Relaxed structures from a DFT study of interstitial Na at the Si core of the basal 30° Shockley partial in SiC (P63mc)

They can include metastable forms and reference structures, such as a clean host or a free molecule. Learned potentials proposed many of the starting structures, and made any amorphous part.

The defect in the dipole's cell (C448NaSi448, charge -3), relaxed in r2SCAN:
897
Lattice="19.1785 -20.1684 -0.681 18.2296 20.1684 0.7312 0 0 12.3107" pbc="T T T"
C 15.388 -0.332 0.048
C 19.054 -2.835 0.124
C 24.472 -2.812 0.133
Si 20.823 -2.203 0.086
Si 11.781 0.252 0.096
C 17.27 -17.959 0.209
Si 20.837 -17.336 0.208
C 20.897 -5.355 0.218
Si 19.105 -4.73 0.206
C 13.726 -2.862 0.246
Si 15.469 -2.219 0.163
C 15.551 -15.438 0.292
C 20.885 -15.444 0.258
Si 19.113 -14.812 0.267
C 19.139 -12.916 0.293
C 24.498 -12.927 0.322
Si 15.584 -12.289 0.322
Si 20.926 -12.292 0.294
C 15.591 -10.406 0.318
C 20.932 -10.401 0.301
Si 17.368 -9.773 0.296
Si 22.716 -9.764 0.326
C 12.034 -7.89 0.346
C 17.359 -7.883 0.272
C 22.706 -7.862 0.315
Si 15.578 -7.258 0.286
Si 20.92 -7.244 0.273
C 15.556 -5.377 0.252
Si 13.772 -4.746 0.293
Si 24.497 -4.712 0.264
Si 26.289 -2.207 0.256
C 13.805 -12.906 0.359
C 10.259 -10.388 0.418
C 26.289 -10.412 0.402
Si 12.037 -9.768 0.367
Si 10.257 -7.266 0.407
Si 26.286 -7.23 0.428
C 10.255 -5.4 0.416
C 26.285 -5.346 0.416
Si 28.075 -9.78 0.472
C 28.075 -7.874 0.508
Si 8.487 -4.764 0.506
Si 10.238 -2.249 0.453
C 31.707 -5.373 0.643
Si 29.928 -4.735 0.61
C 8.481 -2.9 0.569
C 10.24 -0.468 0.552
C 3.229 -2.843 0.681
Si 5.014 -2.215 0.66
Si 8.656 0.251 0.735
C 30.065 -2.843 0.778
Si 31.822 -2.207 0.78
C 5.083 -0.323 0.753
Si 3.337 0.311 0.786
C 31.904 -0.304 0.882
Si 35.428 0.317 0.865
C 3.424 2.202 0.885
Si 30.162 0.329 0.953
C 8.813 2.142 1.014
C 30.207 2.237 1.039
Si 7.042 2.792 0.952
Si 33.74 2.841 0.977
C 7.079 4.692 1.008
Si 5.301 5.338 0.975
Si 28.486 2.974 1.136
Si 10.693 5.282 1.127
Si 32.016 5.372 1.069
C 10.691 7.203 1.136
Si 7.113 7.854 1.053
C 28.492 4.83 1.151
Si 26.711 5.427 1.217
C 26.71 7.303 1.216
Si 12.473 7.84 1.216
Si 28.489 7.91 1.16
C 12.471 9.741 1.234
Si 24.93 10.407 1.22
C 24.934 12.285 1.219
C 25.001 2.248 1.272
Si 12.514 2.765 1.338
Si 23.222 2.862 1.331
C 12.496 4.675 1.257
C 17.864 4.725 1.342
C 23.183 4.754 1.295
Si 16.072 5.343 1.318
Si 21.403 5.373 1.321
C 16.054 7.241 1.284
C 21.385 7.266 1.299
Si 17.827 7.872 1.301
Si 23.154 7.901 1.271
C 17.823 9.761 1.296
C 23.152 9.779 1.259
Si 14.254 10.378 1.274
Si 19.6 10.399 1.292
C 14.269 12.278 1.303
C 19.612 12.291 1.306
Si 12.488 12.905 1.276
Si 17.837 12.911 1.321
Si 23.166 12.916 1.27
C 23.183 14.795 1.306
Si 21.422 15.435 1.348
Si 25.084 0.337 1.369
C 14.345 2.183 1.406
C 19.701 2.217 1.391
Si 17.911 2.833 1.4
C 17.867 14.8 1.361
Si 16.098 15.432 1.371
C 16.157 17.329 1.446
Si 17.939 17.961 1.447
C 18.051 -0.322 1.533
C 23.345 -0.301 1.462
Si 19.794 0.319 1.485
C 18.007 19.857 1.519
C 21.73 -2.824 1.649
Si 18.133 -2.212 1.644
Si 23.511 -2.191 1.624
Si 14.477 0.284 1.583
C 19.93 -17.96 1.735
C 16.383 -2.849 1.699
C 12.752 -0.364 1.682
Si 18.168 -17.332 1.755
C 18.213 -15.441 1.802
Si 16.445 -14.808 1.829
Si 21.79 -14.816 1.807
C 21.815 -12.917 1.833
Si 18.251 -12.292 1.835
C 18.259 -10.405 1.835
Si 20.039 -9.77 1.834
C 14.699 -7.89 1.836
C 20.028 -7.876 1.812
Si 18.246 -7.255 1.802
C 18.22 -5.369 1.755
C 23.582 -5.34 1.805
Si 16.435 -4.739 1.77
Si 21.784 -4.721 1.75
Si 12.837 -2.237 1.797
C 16.469 -12.916 1.854
Si 12.925 -12.273 1.907
Si 23.606 -12.297 1.857
C 12.929 -10.399 1.898
C 23.608 -10.402 1.874
Si 14.705 -9.773 1.86
Si 25.395 -9.766 1.934
Si 12.92 -7.269 1.873
Si 23.6 -7.234 1.862
C 12.908 -5.399 1.855
Si 11.132 -4.773 1.949
Si 9.367 -9.767 1.965
C 9.366 -7.895 1.952
C 25.387 -7.862 1.953
Si 7.594 -7.268 2.019
C 7.6 -5.401 2.049
Si 27.194 -4.656 1.954
C 11.105 -2.906 1.983
C 27.215 -2.721 1.954
Si 28.967 -7.234 2.067
C 28.982 -5.332 2.104
Si 5.845 -4.744 2.114
Si 7.651 -2.239 2.139
Si 32.599 -4.732 2.208
C 5.866 -2.858 2.182
Si 2.361 -2.208 2.234
Si 29.062 -2.177 2.243
C 32.676 -2.835 2.311
Si 34.458 -2.207 2.318
C 7.725 -0.352 2.268
C 2.424 -0.313 2.308
Si 0.674 0.317 2.335
Si 5.988 0.292 2.314
C 34.532 -0.309 2.398
Si 32.774 0.324 2.439
Si 27.631 0.55 2.372
Si 4.339 2.822 2.445
C 29.274 -0.294 2.495
C 6.106 2.184 2.461
C 32.847 2.217 2.515
C 4.387 4.716 2.499
Si 9.769 2.714 2.619
Si 31.094 2.858 2.578
C 9.788 4.643 2.636
C 31.125 4.749 2.615
Si 8 5.303 2.57
C 8.007 7.218 2.598
C 27.615 2.379 2.693
Si 29.372 5.425 2.682
C 29.378 7.299 2.691
Si 9.794 7.84 2.666
C 9.79 9.747 2.7
C 25.817 9.782 2.75
Si 25.844 2.934 2.781
C 25.827 4.805 2.768
Si 13.39 5.317 2.796
Si 24.051 5.405 2.819
C 13.377 7.223 2.768
C 18.721 7.255 2.844
C 24.043 7.288 2.806
Si 15.153 7.858 2.813
Si 20.492 7.886 2.836
Si 25.818 7.911 2.762
C 15.149 9.752 2.818
C 20.489 9.771 2.827
Si 11.572 10.384 2.763
Si 16.929 10.39 2.835
Si 22.266 10.407 2.804
C 11.576 12.291 2.799
C 22.274 12.293 2.812
Si 20.504 12.917 2.845
C 26.025 -0.234 2.946
C 11.6 2.124 2.878
C 22.346 2.236 2.882
Si 15.234 2.815 2.93
Si 20.568 2.849 2.915
C 15.191 4.71 2.858
C 20.523 4.739 2.87
Si 18.74 5.36 2.873
C 16.941 12.286 2.855
Si 15.162 12.908 2.852
C 15.196 14.8 2.895
C 20.527 14.801 2.882
Si 18.763 15.435 2.908
C 20.682 -0.31 3.036
Si 22.424 0.337 2.977
C 17.04 2.205 2.95
C 18.81 17.328 2.972
Si 20.778 -2.202 3.149
C 15.429 -0.338 3.113
Si 17.155 0.308 3.06
C 19.024 -2.838 3.192
C 24.422 -2.788 3.214
Si 15.492 -2.225 3.234
Si 11.763 0.222 3.219
C 17.269 -17.958 3.287
Si 20.834 -17.333 3.287
C 20.883 -15.442 3.337
Si 19.112 -14.811 3.345
C 17.363 -7.885 3.349
Si 20.916 -7.249 3.349
C 15.567 -5.384 3.328
C 20.887 -5.361 3.292
Si 19.096 -4.732 3.28
Si 24.475 -4.693 3.346
C 13.757 -2.88 3.317
Si 26.209 -2.102 3.344
C 15.551 -15.437 3.369
C 13.805 -12.906 3.437
C 19.138 -12.916 3.371
C 24.498 -12.926 3.4
Si 15.585 -12.29 3.399
Si 20.925 -12.292 3.372
C 15.593 -10.409 3.394
C 20.929 -10.403 3.379
Si 12.039 -9.773 3.444
Si 17.37 -9.775 3.374
Si 22.713 -9.768 3.403
C 12.036 -7.898 3.424
C 22.7 -7.872 3.391
Si 15.584 -7.263 3.364
Si 13.786 -4.762 3.369
C 10.258 -10.388 3.496
C 26.289 -10.409 3.481
Si 28.072 -9.771 3.549
Si 10.254 -7.288 3.481
Si 26.284 -7.204 3.503
C 10.249 -5.432 3.491
C 26.282 -5.291 3.487
C 28.067 -7.858 3.587
Si 8.482 -4.785 3.586
Si 10.239 -2.325 3.585
C 31.677 -5.353 3.718
Si 29.888 -4.701 3.685
C 8.474 -2.918 3.654
Si 5.001 -2.216 3.738
C 3.222 -2.845 3.758
C 29.924 -2.805 3.801
Si 31.75 -2.197 3.842
C 5.055 -0.324 3.826
Si 8.579 0.249 3.867
Si 3.319 0.312 3.86
Si 35.428 0.319 3.942
C 31.865 -0.297 3.969
Si 30.105 0.343 4.037
C 3.418 2.204 3.964
Si 7.034 2.795 4.036
C 10.211 -0.519 4.147
C 8.808 2.133 4.096
C 30.201 2.239 4.118
Si 33.74 2.843 4.055
C 7.079 4.692 4.087
Si 5.3 5.339 4.053
Si 32.017 5.373 4.147
Si 7.114 7.855 4.132
Si 28.473 2.943 4.212
C 28.487 4.816 4.228
Si 10.697 5.285 4.203
C 10.692 7.206 4.213
Si 28.488 7.913 4.238
C 24.97 2.314 4.329
C 12.501 4.678 4.325
Si 26.711 5.428 4.293
C 26.71 7.304 4.293
Si 12.473 7.845 4.291
Si 23.151 7.903 4.348
C 12.468 9.748 4.31
C 23.151 9.78 4.337
Si 24.929 10.406 4.298
C 24.933 12.284 4.298
Si 23.165 12.914 4.347
Si 25.049 0.436 4.395
Si 12.529 2.774 4.405
Si 23.201 2.889 4.4
C 17.863 4.726 4.42
C 23.17 4.772 4.371
Si 16.072 5.343 4.395
Si 21.394 5.382 4.398
C 16.054 7.242 4.361
C 21.381 7.272 4.376
Si 17.826 7.873 4.378
C 17.822 9.763 4.373
Si 14.25 10.384 4.351
Si 19.6 10.399 4.37
C 14.259 12.287 4.38
C 19.611 12.291 4.383
Si 12.473 12.92 4.355
Si 17.836 12.912 4.398
C 17.866 14.801 4.437
C 23.179 14.792 4.383
Si 16.096 15.433 4.447
Si 21.419 15.433 4.426
C 23.317 -0.278 4.511
C 14.359 2.185 4.474
C 19.7 2.219 4.471
Si 17.911 2.834 4.479
C 16.157 17.328 4.52
Si 17.938 17.961 4.523
C 18.047 -0.322 4.619
Si 14.531 0.286 4.628
Si 19.788 0.32 4.567
C 18.005 19.858 4.595
C 21.653 -2.823 4.699
Si 18.13 -2.212 4.726
Si 23.403 -2.182 4.654
C 12.841 -0.374 4.703
C 19.927 -17.959 4.814
Si 18.166 -17.331 4.833
C 18.221 -5.369 4.836
Si 21.767 -4.72 4.821
C 16.384 -2.85 4.782
C 18.212 -15.441 4.88
Si 16.444 -14.808 4.908
Si 21.79 -14.813 4.885
C 16.468 -12.915 4.932
C 21.816 -12.915 4.911
Si 18.25 -12.292 4.913
Si 23.608 -12.296 4.937
C 18.258 -10.406 4.914
Si 14.709 -9.778 4.938
Si 20.038 -9.771 4.913
C 14.708 -7.899 4.914
C 20.028 -7.877 4.892
Si 18.246 -7.255 4.881
Si 23.593 -7.238 4.933
C 12.931 -5.428 4.93
C 23.565 -5.353 4.869
Si 16.436 -4.74 4.85
Si 12.873 -2.265 4.857
Si 12.925 -12.273 4.985
C 12.93 -10.4 4.977
C 23.61 -10.399 4.953
Si 9.366 -9.77 5.046
Si 25.397 -9.757 5.01
C 9.365 -7.899 5.035
C 25.388 -7.844 5.027
Si 12.931 -7.287 4.951
Si 11.155 -4.839 5.01
C 11.168 -3.016 5.013
C 27.13 -2.689 5.03
Si 7.593 -7.271 5.1
Si 28.959 -7.218 5.149
C 7.595 -5.404 5.13
Si 27.162 -4.627 5.067
C 28.963 -5.311 5.185
Si 5.837 -4.75 5.192
Si 7.614 -2.243 5.215
Si 32.593 -4.729 5.278
C 5.847 -2.868 5.257
Si 2.357 -2.208 5.313
Si 28.986 -2.155 5.343
C 7.619 -0.358 5.338
C 32.657 -2.833 5.356
Si 34.448 -2.206 5.38
C 2.417 -0.313 5.387
Si 0.669 0.317 5.414
Si 5.931 0.297 5.394
C 29.162 -0.263 5.546
C 34.53 -0.309 5.469
Si 32.773 0.324 5.505
C 6.096 2.186 5.54
Si 4.333 2.827 5.524
C 32.846 2.218 5.59
Si 31.092 2.858 5.649
C 4.385 4.719 5.577
Si 8.005 5.3 5.648
C 27.582 2.398 5.748
Si 9.796 2.718 5.695
C 9.796 4.643 5.71
C 31.124 4.75 5.691
Si 29.372 5.429 5.75
C 8.009 7.217 5.675
Si 9.795 7.843 5.743
Si 25.821 2.956 5.849
C 25.818 4.821 5.847
C 13.377 7.224 5.842
C 29.377 7.302 5.766
Si 25.816 7.911 5.84
C 9.788 9.752 5.776
C 25.816 9.781 5.828
Si 11.569 10.39 5.841
C 10.25 -0.527 5.905
C 25.868 -0.146 5.912
C 11.642 2.146 5.942
C 15.19 4.71 5.936
C 20.521 4.742 5.949
Si 13.39 5.318 5.873
Si 24.043 5.414 5.897
C 18.72 7.256 5.922
C 24.039 7.294 5.884
Si 15.153 7.859 5.89
Si 20.49 7.889 5.915
C 15.148 9.754 5.893
C 20.489 9.773 5.905
Si 16.928 10.391 5.912
Si 22.265 10.407 5.883
C 11.57 12.3 5.879
C 16.94 12.287 5.932
C 22.274 12.292 5.89
Si 15.16 12.91 5.928
Si 20.503 12.916 5.923
Si 22.42 0.346 6.047
C 17.04 2.205 6.031
C 22.345 2.245 5.962
Si 15.234 2.816 6.009
Si 20.566 2.852 5.996
Si 18.739 5.361 5.952
C 15.191 14.802 5.968
C 20.526 14.8 5.96
Si 18.761 15.434 5.985
C 18.807 17.328 6.049
C 20.681 -0.308 6.119
Si 17.15 0.308 6.149
Si 27.566 0.569 6.065
C 24.224 -2.826 6.18
Si 20.769 -2.201 6.233
C 15.416 -0.334 6.201
Si 11.881 0.249 6.17
C 19.019 -2.837 6.279
Si 15.493 -2.222 6.319
Si 25.895 -1.987 6.262
C 17.267 -17.959 6.364
Si 20.833 -17.332 6.365
C 15.549 -15.437 6.447
C 20.883 -15.441 6.414
Si 19.112 -14.81 6.423
C 19.138 -12.915 6.449
C 17.364 -7.883 6.429
Si 15.585 -7.262 6.443
Si 20.916 -7.246 6.428
C 15.568 -5.382 6.409
C 20.887 -5.357 6.374
Si 13.786 -4.76 6.449
Si 19.095 -4.73 6.362
Si 24.443 -4.696 6.407
C 13.757 -2.874 6.401
C 13.804 -12.907 6.516
C 24.502 -12.93 6.477
Si 15.584 -12.29 6.479
Si 20.925 -12.291 6.451
C 15.593 -10.409 6.475
C 20.93 -10.401 6.458
Si 12.039 -9.774 6.524
Si 17.37 -9.774 6.453
Si 22.714 -9.765 6.482
C 12.036 -7.899 6.503
C 22.701 -7.868 6.471
Si 10.267 -2.322 6.502
C 10.258 -10.39 6.576
C 26.289 -10.407 6.556
Si 28.07 -9.767 6.627
Si 10.254 -7.287 6.564
Si 26.28 -7.187 6.588
C 10.252 -5.43 6.566
C 26.268 -5.266 6.588
C 28.065 -7.854 6.666
Si 8.488 -4.776 6.657
C 8.492 -2.903 6.707
C 31.69 -5.359 6.792
Si 29.904 -4.708 6.759
C 3.219 -2.847 6.836
C 29.98 -2.811 6.846
Si 4.996 -2.217 6.818
Si 8.69 0.213 6.826
Si 31.775 -2.204 6.902
C 5.035 -0.326 6.909
Si 3.309 0.313 6.943
C 31.876 -0.301 7.03
Si 35.423 0.318 7.019
C 3.416 2.205 7.042
Si 30.127 0.329 7.102
Si 7.055 2.772 7.109
Si 33.737 2.841 7.132
Si 5.307 5.332 7.13
C 8.849 2.104 7.16
C 30.194 2.238 7.188
C 7.09 4.678 7.162
Si 32.015 5.371 7.225
Si 7.115 7.856 7.208
Si 28.477 2.988 7.27
C 28.489 4.84 7.3
Si 10.698 5.287 7.283
C 10.692 7.207 7.289
Si 28.488 7.909 7.318
C 24.968 2.318 7.415
C 12.502 4.686 7.404
Si 26.706 5.431 7.372
C 16.053 7.242 7.438
C 26.707 7.305 7.373
Si 12.474 7.844 7.367
Si 23.151 7.904 7.428
C 12.47 9.746 7.384
C 23.151 9.78 7.416
Si 14.252 10.383 7.428
Si 19.6 10.399 7.448
Si 24.929 10.405 7.377
C 24.933 12.283 7.377
Si 12.48 12.916 7.433
Si 23.165 12.913 7.427
Si 25.008 0.437 7.474
Si 12.53 2.785 7.491
Si 23.201 2.893 7.483
C 17.862 4.725 7.499
C 23.169 4.775 7.451
Si 16.071 5.343 7.474
Si 21.394 5.383 7.477
C 21.38 7.273 7.454
Si 17.826 7.873 7.456
C 17.822 9.763 7.451
C 14.263 12.284 7.456
C 19.611 12.291 7.461
Si 17.836 12.912 7.476
C 17.864 14.801 7.514
C 23.178 14.791 7.462
Si 16.094 15.433 7.522
Si 21.418 15.432 7.504
C 23.303 -0.283 7.601
C 14.353 2.188 7.554
C 19.702 2.218 7.553
Si 17.911 2.833 7.56
C 16.148 17.329 7.589
Si 17.933 17.961 7.598
Si 23.396 -2.188 7.727
C 18.048 -0.321 7.705
Si 14.479 0.289 7.71
Si 19.793 0.32 7.654
C 18.001 19.858 7.674
C 21.653 -2.824 7.795
Si 18.134 -2.21 7.816
C 12.744 -0.355 7.771
C 19.927 -17.96 7.891
Si 18.166 -17.331 7.91
C 18.221 -5.366 7.918
Si 16.435 -4.737 7.932
Si 21.768 -4.719 7.907
C 16.384 -2.846 7.869
Si 12.84 -2.239 7.928
C 18.212 -15.441 7.957
Si 16.445 -14.808 7.985
Si 21.792 -14.816 7.962
C 16.469 -12.915 8.01
C 21.817 -12.917 7.988
Si 18.251 -12.291 7.991
Si 23.609 -12.297 8.013
C 18.259 -10.404 7.993
C 23.609 -10.4 8.03
Si 14.705 -9.774 8.016
Si 20.039 -9.768 7.992
C 14.701 -7.89 7.991
C 20.028 -7.873 7.972
Si 12.922 -7.27 8.028
Si 18.246 -7.252 7.961
Si 23.596 -7.231 8.014
C 12.912 -5.401 8.007
C 23.567 -5.34 7.957
Si 12.923 -12.274 8.065
C 12.929 -10.4 8.056
Si 9.367 -9.767 8.125
Si 25.396 -9.759 8.085
C 9.366 -7.895 8.115
C 25.385 -7.851 8.103
Si 11.137 -4.777 8.076
C 11.118 -2.914 8.055
Si 7.595 -7.266 8.177
Si 28.984 -7.242 8.227
C 7.601 -5.397 8.203
Si 27.259 -4.653 8.192
C 29.026 -5.363 8.264
Si 5.844 -4.744 8.267
C 5.864 -2.861 8.327
Si 7.648 -2.234 8.284
Si 32.601 -4.732 8.356
C 27.481 -2.872 8.399
C 32.668 -2.833 8.435
Si 2.357 -2.208 8.39
Si 29.144 -2.229 8.44
C 7.696 -0.356 8.36
Si 5.976 0.289 8.441
Si 27.622 0.602 8.374
Si 34.452 -2.208 8.457
Si 25.932 -2.001 8.54
C 2.417 -0.314 8.469
C 34.526 -0.31 8.548
Si 0.669 0.317 8.493
Si 32.766 0.322 8.588
C 6.109 2.18 8.612
Si 4.342 2.821 8.598
C 29.243 -0.296 8.657
C 32.842 2.215 8.666
Si 31.087 2.853 8.729
C 4.389 4.715 8.653
Si 8.006 5.298 8.725
C 27.612 2.391 8.827
Si 9.797 2.705 8.776
C 9.794 4.64 8.786
C 31.121 4.745 8.77
Si 29.368 5.42 8.838
C 8.009 7.216 8.751
C 29.376 7.296 8.849
Si 9.795 7.841 8.819
Si 25.839 2.933 8.938
C 25.824 4.804 8.929
C 13.377 7.224 8.92
Si 25.818 7.91 8.92
C 9.791 9.748 8.851
C 25.817 9.781 8.908
Si 11.577 10.379 8.919
C 25.985 -0.146 8.973
C 11.636 2.159 9.023
C 22.354 2.237 9.046
C 15.189 4.709 9.015
C 20.524 4.739 9.028
Si 13.389 5.319 8.954
Si 18.74 5.359 9.031
Si 24.049 5.406 8.976
C 18.721 7.254 9
C 24.042 7.289 8.962
Si 15.153 7.858 8.968
Si 20.491 7.887 8.994
C 15.15 9.752 8.97
C 20.489 9.772 8.984
Si 16.929 10.389 8.99
Si 22.265 10.407 8.962
C 11.588 12.279 8.956
C 16.943 12.285 9.009
C 22.274 12.292 8.969
Si 15.164 12.907 9.005
Si 20.503 12.916 9.001
C 15.198 14.799 9.045
C 20.525 14.8 9.039
Si 22.438 0.337 9.144
C 17.035 2.205 9.109
Si 15.23 2.815 9.09
Si 20.571 2.848 9.078
Si 18.76 15.434 9.062
C 18.804 17.327 9.125
C 20.694 -0.309 9.209
Si 17.132 0.308 9.225
C 24.382 -2.793 9.267
Si 20.799 -2.199 9.334
C 15.387 -0.331 9.275
Si 11.79 0.256 9.288
C 17.268 -17.959 9.441
Si 20.837 -17.335 9.441
Si 19.1 -4.728 9.446
C 19.038 -2.834 9.371
Si 15.473 -2.218 9.397
C 10.203 -0.481 9.423
C 15.55 -15.438 9.524
C 20.885 -15.444 9.491
Si 19.113 -14.811 9.5
C 19.139 -12.916 9.526
Si 20.926 -12.291 9.528
C 20.931 -10.401 9.535
Si 17.368 -9.772 9.53
C 17.36 -7.881 9.506
Si 15.579 -7.257 9.52
Si 20.918 -7.244 9.51
C 15.558 -5.376 9.487
C 20.891 -5.354 9.459
Si 13.774 -4.745 9.527
Si 24.504 -4.692 9.48
C 13.73 -2.859 9.476
C 13.805 -12.907 9.593
C 24.499 -12.929 9.555
Si 15.584 -12.289 9.556
C 15.592 -10.406 9.552
C 26.289 -10.411 9.632
Si 12.037 -9.768 9.601
Si 22.715 -9.764 9.56
C 12.034 -7.891 9.58
C 22.703 -7.865 9.551
Si 10.257 -7.267 9.638
C 10.255 -5.401 9.64
Si 10.236 -2.253 9.618
C 10.258 -10.388 9.654
Si 28.075 -9.777 9.704
C 28.075 -7.873 9.741
Si 26.288 -7.213 9.663
C 26.292 -5.327 9.661
Si 8.487 -4.763 9.736
Si 29.934 -4.727 9.843
C 8.481 -2.902 9.791
C 31.713 -5.372 9.875
C 3.227 -2.844 9.912
Si 5.012 -2.216 9.891
Si 8.666 0.236 9.938
C 30.066 -2.83 9.982
Si 31.815 -2.206 10.007
C 5.072 -0.324 9.976
Si 3.331 0.311 10.015
C 31.878 -0.302 10.124
Si 35.428 0.317 10.096
C 3.423 2.202 10.117
Si 30.116 0.336 10.202
C 8.828 2.128 10.243
Si 7.051 2.784 10.185
Si 33.738 2.841 10.208
C 7.083 4.687 10.24
Si 5.304 5.335 10.207
Na 27.502 -1.084 10.283
C 30.203 2.23 10.275
Si 32.016 5.371 10.302
Si 7.114 7.854 10.285
Si 28.474 2.921 10.366
C 28.484 4.799 10.386
Si 10.695 5.284 10.36
C 10.691 7.205 10.366
Si 12.474 7.839 10.447
Si 28.487 7.911 10.396
C 25.003 2.264 10.506
C 12.5 4.685 10.486
C 23.182 4.757 10.529
Si 26.711 5.419 10.453
C 16.053 7.24 10.517
C 21.385 7.267 10.531
C 26.71 7.298 10.451
Si 17.826 7.872 10.534
Si 23.154 7.901 10.505
C 12.473 9.738 10.463
C 17.822 9.761 10.529
C 23.152 9.779 10.494
Si 14.255 10.378 10.506
Si 19.6 10.398 10.526
Si 24.93 10.408 10.454
C 14.272 12.277 10.535
C 19.612 12.29 10.54
C 24.934 12.286 10.454
Si 12.491 12.905 10.511
Si 23.166 12.916 10.504
C 23.182 14.795 10.539
Si 25.11 0.363 10.58
C 14.35 2.19 10.636
C 19.701 2.216 10.631
Si 12.524 2.781 10.57
Si 17.909 2.832 10.638
Si 23.224 2.866 10.565
C 17.862 4.724 10.577
Si 16.07 5.341 10.553
Si 21.403 5.374 10.555
Si 17.837 12.911 10.554
C 17.867 14.8 10.593
Si 16.097 15.431 10.601
Si 21.421 15.435 10.581
C 23.371 -0.292 10.681
Si 19.791 0.319 10.731
C 16.153 17.328 10.669
Si 17.936 17.96 10.676
Si 23.552 -2.182 10.838
C 18.041 -0.32 10.779
Si 14.467 0.291 10.802
C 18.005 19.857 10.752
C 16.377 -2.844 10.944
C 21.754 -2.816 10.88
Si 18.132 -2.21 10.893
C 12.747 -0.344 10.878
C 19.931 -17.961 10.968
Si 18.167 -17.333 10.987
C 18.213 -15.442 11.035
Si 21.791 -14.816 11.039
C 20.027 -7.874 11.049
Si 18.244 -7.252 11.038
C 18.218 -5.366 10.995
C 23.591 -5.33 11.029
Si 16.431 -4.735 11.009
Si 21.794 -4.714 10.983
Si 12.822 -2.224 11.017
Si 16.445 -14.809 11.062
C 16.469 -12.916 11.087
C 21.815 -12.917 11.066
Si 12.924 -12.273 11.14
Si 18.251 -12.291 11.068
Si 23.607 -12.297 11.09
C 12.928 -10.398 11.133
C 18.258 -10.404 11.069
C 23.609 -10.402 11.107
Si 14.703 -9.771 11.093
Si 20.038 -9.769 11.069
C 14.697 -7.887 11.069
Si 12.919 -7.263 11.106
Si 23.606 -7.229 11.09
C 12.906 -5.393 11.086
Si 9.368 -9.761 11.201
Si 25.396 -9.768 11.163
C 9.369 -7.886 11.189
C 25.388 -7.866 11.182
Si 11.13 -4.757 11.166
Si 27.252 -4.685 11.234
C 11.1 -2.9 11.17
Si 7.596 -7.262 11.254
Si 28.99 -7.256 11.299
C 7.602 -5.395 11.282
C 29.032 -5.383 11.337
Si 5.846 -4.741 11.346
Si 32.61 -4.737 11.438
C 5.867 -2.858 11.41
Si 7.65 -2.227 11.366
C 27.476 -2.934 11.473
C 32.694 -2.839 11.535
Si 2.364 -2.208 11.467
Si 34.467 -2.209 11.545
C 2.432 -0.313 11.545
C 7.702 -0.347 11.469
Si 5.988 0.293 11.53
Si 29.17 -2.3 11.582
C 34.539 -0.31 11.626
Si 0.677 0.316 11.57
C 29.206 -0.303 11.74
Si 32.785 0.323 11.661
C 6.106 2.186 11.69
C 32.849 2.217 11.745
Si 4.342 2.822 11.675
C 4.387 4.716 11.731
Si 31.095 2.857 11.806
C 31.125 4.748 11.846
Si 8.002 5.301 11.802
C 8.007 7.217 11.829
C 27.603 2.369 11.923
Si 9.783 2.712 11.853
C 9.791 4.644 11.866
Si 29.371 5.42 11.906
C 29.377 7.296 11.922
Si 9.795 7.838 11.898
C 9.793 9.743 11.931
Si 25.842 2.923 12.021
C 25.825 4.797 12.008
Si 13.387 5.315 12.034
C 13.376 7.221 12.002
C 24.044 7.286 12.04
Si 15.153 7.856 12.047
Si 25.819 7.911 11.995
C 15.15 9.749 12.05
C 25.819 9.783 11.983
Si 11.58 10.373 11.996
Si 22.266 10.407 12.039
C 11.594 12.27 12.033
C 22.274 12.293 12.046
C 25.996 -0.308 12.136
C 11.621 2.153 12.103
C 22.361 2.228 12.121
C 15.188 4.708 12.094
C 20.528 4.736 12.104
Si 18.743 5.357 12.107
Si 24.052 5.401 12.054
C 18.723 7.253 12.077
Si 20.494 7.884 12.07
C 20.49 9.77 12.061
Si 16.93 10.388 12.068
C 16.945 12.284 12.088
Si 15.167 12.904 12.084
Si 20.504 12.917 12.079
C 15.204 14.796 12.127
C 20.528 14.802 12.116
Si 18.762 15.435 12.141
Si 22.46 0.328 12.213
C 17.032 2.205 12.187
Si 15.226 2.813 12.169
Si 20.576 2.845 12.152
C 18.808 17.329 12.204
C 20.708 -0.312 12.275
Si 17.13 0.308 12.302
Si 27.62 0.564 12.351
